Relaxed structures: C2/m Ga2O3(100) on P63/mmc BN(0001)

3 cells of Ga2O3(100) on 10 of BN(0001), with [011] along [5-4-10]; the film is strained by +4.3% and −1.8% in the plane and −1.3% along its normal. The learned potential PET-MAD placed the film on the substrate, for up to three pairs of terminations. DFT then relaxed up to 6 Å on each side of the interface, with the rest of the substrate held and the rest of the film rigid, and the same atoms of each slab alone.

The interface (60 B, 48 Ga, 60 N and 72 O atoms), relaxed in r2SCAN+rVV10:
240
Lattice="-1.2511 6.5011 0 -7.5069 -4.3341 0 0 0 56" pbc="T T F"
B -7.49 -2.889 7.402
N -7.49 -1.444 7.401
N -4.988 -1.444 7.401
B -6.239 -0.722 7.402
B -3.737 -0.722 7.402
N -6.239 0.723 7.401
N -3.737 0.723 7.401
N -1.235 0.723 7.401
B -7.49 1.445 7.402
B -4.988 1.445 7.402
B -2.486 1.445 7.402
N -7.49 2.89 7.401
N -4.988 2.89 7.401
N -2.486 2.89 7.401
B -6.239 3.612 7.402
B -3.737 3.612 7.402
B -1.235 3.612 7.402
N -3.737 5.057 7.401
N -1.235 5.057 7.401
B -2.486 5.779 7.402
N -7.517 -2.898 10.725
B -7.516 -1.454 10.725
B -5.014 -1.454 10.725
N -6.266 -0.731 10.725
N -3.763 -0.732 10.725
B -6.265 0.713 10.725
B -3.763 0.713 10.725
B -1.261 0.713 10.725
N -7.517 1.436 10.725
N -5.014 1.436 10.725
N -2.512 1.436 10.725
B -7.516 2.88 10.725
B -5.014 2.88 10.725
B -2.512 2.88 10.725
N -6.266 3.603 10.725
N -3.763 3.603 10.725
N -1.261 3.603 10.725
B -3.763 5.047 10.725
B -1.261 5.047 10.725
N -2.512 5.77 10.725
N -6.256 -3.612 14.093
B -7.507 -2.889 14.093
B -5.005 -2.889 14.093
N -7.507 -1.445 14.093
N -5.005 -1.445 14.093
N -2.502 -1.445 14.093
B -6.256 -0.722 14.093
B -3.753 -0.722 14.093
B -1.251 -0.722 14.093
N -6.256 0.722 14.093
N -3.753 0.722 14.093
N -1.251 0.722 14.093
B -7.507 1.445 14.093
B -5.005 1.445 14.093
B -2.502 1.445 14.093
N -5.005 2.889 14.093
N -2.502 2.889 14.093
B -3.753 3.612 14.093
B -1.251 3.612 14.093
N -1.251 5.056 14.093
B -6.256 -3.612 17.329
N -7.507 -2.889 17.329
N -5.005 -2.889 17.329
B -7.507 -1.445 17.329
B -5.005 -1.445 17.329
B -2.502 -1.445 17.329
N -6.256 -0.722 17.329
N -3.753 -0.722 17.329
N -1.251 -0.722 17.329
B -6.256 0.722 17.329
B -3.753 0.722 17.329
B -1.251 0.722 17.329
N -7.507 1.445 17.329
N -5.005 1.445 17.329
N -2.502 1.445 17.329
B -5.005 2.889 17.329
B -2.502 2.889 17.329
N -3.753 3.612 17.329
N -1.251 3.612 17.329
B -1.251 5.056 17.329
N -6.279 -3.598 20.663
B -7.529 -2.875 20.666
B -5.027 -2.876 20.664
N -7.529 -1.431 20.665
N -5.026 -1.432 20.663
N -2.526 -1.431 20.663
B -6.277 -0.709 20.665
B -3.776 -0.707 20.664
B -1.274 -0.708 20.666
N -6.278 0.735 20.663
N -3.777 0.737 20.664
N -1.274 0.737 20.666
B -7.529 1.458 20.664
B -5.028 1.46 20.664
B -2.525 1.458 20.666
N -5.026 2.905 20.662
N -2.523 2.903 20.665
B -3.774 3.626 20.665
B -1.273 3.627 20.666
N -1.274 5.072 20.664
B -5.063 2.931 23.937
N -3.814 3.654 23.939
B -6.311 -3.574 23.976
N -7.56 -2.846 24.028
N -5.062 -2.849 23.96
B -7.564 -1.399 24.007
B -5.061 -1.402 24.002
B -2.56 -1.402 23.988
N -6.312 -0.68 24
N -3.81 -0.678 24.016
N -1.31 -0.68 24.001
B -6.313 0.764 23.971
B -3.811 0.767 24.011
B -1.307 0.764 24.031
N -7.565 1.484 23.955
N -5.063 1.488 23.96
N -2.557 1.491 24.024
B -2.561 2.936 23.97
N -1.31 3.655 23.97
B -1.31 5.099 23.973
O -4.867 -1.845 27.026
O -7.785 -1.127 27.025
O -0.992 0.73 27.048
O -3.91 1.456 27.048
O -6.826 2.18 27.043
O -3.195 3.929 27.031
Ga -6.683 -2.723 27.286
Ga -2.095 2.33 27.29
Ga -5.013 3.058 27.291
Ga -4.384 -0.201 27.829
Ga -7.303 0.522 27.824
Ga -2.716 5.575 27.831
O -2.927 -0.573 28.898
O -5.847 0.152 28.896
O -1.255 5.207 28.897
O -6.685 -2.696 29.172
O -2.097 2.36 29.175
O -5.017 3.084 29.175
Ga -0.646 1.967 30.206
Ga -3.566 2.69 30.207
Ga -6.486 3.414 30.206
Ga -2.887 -0.468 30.837
Ga -5.806 0.255 30.836
Ga -1.218 5.31 30.836
O -4.751 -1.474 31.026
O -7.669 -0.753 31.026
O -1.112 0.361 30.974
O -4.032 1.084 30.975
O -6.951 1.807 30.974
O -3.081 4.304 31.026
O -2.945 -0.657 32.832
O -5.864 0.065 32.832
O -1.277 5.122 32.832
O -6.606 -2.528 32.911
O -2.018 2.529 32.911
O -4.937 3.251 32.911
Ga -4.826 -1.68 33
Ga -7.745 -0.957 33
Ga -3.158 4.099 33
Ga -2.475 0.931 33.739
Ga -5.394 1.653 33.739
Ga -8.314 2.375 33.739
O -1.029 0.518 34.792
O -3.948 1.241 34.792
O -6.868 1.963 34.792
O -4.787 -1.556 34.919
O -7.707 -0.833 34.919
O -3.119 4.223 34.919
Ga -6.26 -1.245 35.972
Ga -1.673 3.811 35.972
Ga -4.592 4.534 35.972
Ga -0.991 0.643 36.711
Ga -3.911 1.365 36.711
Ga -6.83 2.088 36.711
O -6.719 -2.843 36.8
O -2.131 2.213 36.8
O -5.05 2.935 36.8
O -2.871 -0.38 36.88
O -5.79 0.343 36.88
O -1.203 5.399 36.88
O -1.066 0.432 38.694
O -3.986 1.154 38.694
O -6.905 1.877 38.694
O -4.727 -1.438 38.773
O -7.646 -0.716 38.773
O -3.059 4.341 38.773
Ga -2.948 -0.59 38.862
Ga -5.867 0.132 38.862
Ga -1.28 5.188 38.862
Ga -0.597 2.02 39.601
Ga -3.516 2.742 39.601
Ga -6.435 3.465 39.601
O -6.657 -2.727 40.654
O -2.07 2.33 40.654
O -4.989 3.052 40.654
O -2.909 -0.466 40.781
O -5.828 0.256 40.781
O -1.241 5.312 40.781
Ga -4.382 -0.156 41.834
Ga -7.301 0.566 41.834
Ga -2.714 5.623 41.834
Ga -6.62 -2.602 42.574
Ga -2.032 2.455 42.574
Ga -4.952 3.177 42.574
O -4.84 -1.754 42.663
O -7.76 -1.032 42.663
O -0.993 0.71 42.742
O -3.912 1.432 42.742
O -6.831 2.155 42.742
O -3.172 4.025 42.663
O -6.692 -2.8 44.546
O -2.105 2.257 44.546
O -5.024 2.979 44.546
O -2.829 -0.304 44.602
O -5.748 0.418 44.602
O -1.161 5.474 44.602
Ga -1.055 0.524 44.751
Ga -3.974 1.246 44.751
Ga -6.894 1.969 44.751
Ga -6.211 -1.19 45.374
Ga -1.623 3.866 45.374
Ga -4.543 4.588 45.374
O -4.76 -1.583 46.405
O -7.679 -0.861 46.405
O -3.092 4.196 46.405
O -1.01 0.628 46.69
O -3.93 1.35 46.69
O -6.849 2.072 46.69
Ga -2.471 0.98 47.764
Ga -5.391 1.702 47.764
Ga -8.31 2.425 47.764
Ga -4.761 -1.557 48.292
Ga -7.68 -0.834 48.292
Ga -3.093 4.222 48.292
O -6.575 -2.429 48.571
O -2.947 -0.679 48.553
O -5.866 0.043 48.553
O -1.988 2.627 48.571
O -4.907 3.35 48.571
O -1.279 5.1 48.553

The strained slab of C2/m Ga2O3(100) alone (48 Ga and 72 O atoms), relaxed in r2SCAN+rVV10:
120
Lattice="-1.2511 6.5011 0 -7.5069 -4.3341 0 0 0 35.84" pbc="T T F"
O -4.862 -1.843 7.153
O -7.782 -1.121 7.154
O -0.987 0.742 7.171
O -3.906 1.464 7.171
O -6.825 2.187 7.171
O -3.194 3.936 7.153
Ga -6.678 -2.715 7.424
Ga -2.091 2.341 7.424
Ga -5.01 3.064 7.424
Ga -4.381 -0.195 7.954
Ga -7.301 0.528 7.955
Ga -2.713 5.584 7.954
O -2.924 -0.565 9.027
O -5.843 0.157 9.027
O -1.255 5.214 9.027
O -6.681 -2.689 9.309
O -2.094 2.367 9.309
O -5.013 3.09 9.309
Ga -0.643 1.974 10.34
Ga -3.562 2.696 10.34
Ga -6.481 3.419 10.34
Ga -2.882 -0.462 10.965
Ga -5.802 0.261 10.965
Ga -1.214 5.317 10.965
O -1.109 0.366 11.108
O -4.028 1.089 11.108
O -6.947 1.811 11.107
O -4.747 -1.468 11.161
O -7.666 -0.746 11.16
O -3.078 4.311 11.16
O -6.601 -2.52 13.045
O -2.94 -0.65 12.966
O -5.859 0.072 12.966
O -2.013 2.536 13.045
O -4.932 3.259 13.045
O -1.272 5.129 12.966
Ga -4.821 -1.672 13.134
Ga -7.741 -0.95 13.134
Ga -3.153 4.106 13.134
Ga -2.47 0.938 13.873
Ga -5.389 1.66 13.873
Ga -8.309 2.383 13.873
O -1.024 0.525 14.926
O -3.943 1.248 14.926
O -6.863 1.97 14.926
O -4.782 -1.548 15.053
O -7.702 -0.826 15.053
O -3.114 4.23 15.053
Ga -6.255 -1.238 16.106
Ga -1.668 3.819 16.106
Ga -4.587 4.541 16.106
Ga -0.986 0.65 16.845
Ga -3.906 1.373 16.845
Ga -6.825 2.095 16.845
O -6.714 -2.836 16.934
O -2.126 2.22 16.934
O -5.045 2.943 16.934
O -2.866 -0.372 17.014
O -5.785 0.35 17.014
O -1.198 5.407 17.014
O -1.062 0.439 18.828
O -3.981 1.162 18.828
O -6.9 1.884 18.828
O -4.722 -1.431 18.907
O -7.642 -0.709 18.907
O -3.054 4.348 18.907
Ga -2.943 -0.583 18.996
Ga -5.862 0.139 18.996
Ga -1.275 5.196 18.996
Ga -0.592 2.027 19.735
Ga -3.511 2.749 19.735
Ga -6.43 3.472 19.735
O -6.652 -2.719 20.789
O -2.065 2.337 20.789
O -4.984 3.06 20.789
O -2.904 -0.459 20.915
O -5.823 0.263 20.915
O -1.236 5.32 20.915
Ga -4.377 -0.149 21.968
Ga -7.296 0.574 21.968
Ga -2.709 5.63 21.968
Ga -6.615 -2.594 22.708
Ga -2.027 2.462 22.708
Ga -4.947 3.184 22.708
O -4.835 -1.747 22.797
O -7.755 -1.024 22.797
O -3.167 4.032 22.797
O -0.988 0.717 22.876
O -3.907 1.439 22.876
O -6.827 2.162 22.876
O -6.687 -2.792 24.68
O -2.824 -0.297 24.736
O -5.744 0.425 24.736
O -2.1 2.264 24.68
O -5.019 2.987 24.68
O -1.156 5.482 24.736
Ga -1.05 0.532 24.886
Ga -3.969 1.254 24.886
Ga -6.889 1.976 24.886
Ga -6.206 -1.183 25.508
Ga -1.618 3.873 25.508
Ga -4.538 4.596 25.508
O -4.755 -1.576 26.539
O -7.674 -0.853 26.539
O -3.087 4.203 26.539
O -1.005 0.635 26.824
O -3.925 1.357 26.824
O -6.844 2.08 26.824
Ga -7.054 -4.069 27.898
Ga -2.466 0.987 27.898
Ga -5.386 1.709 27.898
Ga -4.756 -1.549 28.426
Ga -7.676 -0.827 28.426
Ga -3.088 4.229 28.426
O -6.57 -2.422 28.705
O -2.942 -0.672 28.687
O -5.861 0.051 28.687
O -1.983 2.635 28.705
O -4.902 3.357 28.705
O -1.274 5.107 28.687
